Relaxed point defects in TiGePd (F-43m)

Each is one defect in a periodic cell, named by the atoms that it adds and removes. Nearby atoms may have rearranged, and its site needn't be the most stable one. Unless it was free, the lattice is the bulk crystal's, which may come from another functional.

One interstitial He atom (Ge16HePd16Ti16), relaxed in r2SCAN with the lattice free:
49
Lattice="-5.925 5.925 5.925 -5.925 -5.925 5.925 5.925 -5.925 5.925" pbc="T T T"
Pd -1.46 -1.448 1.475
Ge -2.938 -2.926 2.955
Ti 0.023 -2.931 2.956
Ti -2.942 0.035 2.956
Pd -1.46 -4.411 4.435
Pd -4.422 -1.448 4.435
Ti -5.898 -5.887 5.921
Ge -2.939 -5.895 5.913
Ti 0.019 -5.89 5.917
Ge 2.957 -5.865 5.943
Ge -5.907 -2.928 5.913
Ti -2.942 -2.931 5.914
Ge 0.018 -2.926 5.914
Ti -5.902 0.031 5.917
Ge -2.938 0.03 5.914
Ge -5.877 2.969 5.943
Pd -1.46 -7.373 7.397
Pd -4.432 -4.42 7.388
Pd 1.493 -4.401 7.406
Pd -7.385 -1.448 7.397
Pd -1.46 -1.448 7.394
Pd -4.413 1.505 7.406
Ge -2.938 -8.853 8.882
Ti 0.023 -8.852 8.877
Ge -5.907 -5.895 8.88
Ti -2.942 -5.894 8.877
Ge 0.018 -5.893 8.882
Ge -2.968 -2.956 8.852
Ge -8.864 -2.926 8.882
Ti -5.906 -2.931 8.877
Ti 0.027 -2.934 8.873
Ti -8.864 0.035 8.877
Ge -5.905 0.03 8.882
Ti -2.946 0.038 8.873
Pd -1.46 -10.333 10.36
Pd -4.422 -7.373 10.36
Pd -7.385 -4.411 10.36
Pd -1.46 -4.413 10.36
Pd -10.345 -1.448 10.36
Pd -4.425 -1.448 10.36
He -1.46 -1.448 10.36
Ti -2.942 -8.852 11.842
Ti -5.902 -5.89 11.839
Ge -2.938 -5.893 11.838
Ti -8.864 -2.931 11.842
Ge -5.905 -2.926 11.838
Ti -2.946 -2.934 11.846
Pd -4.413 -4.401 13.313
Ge -5.877 -5.865 14.777
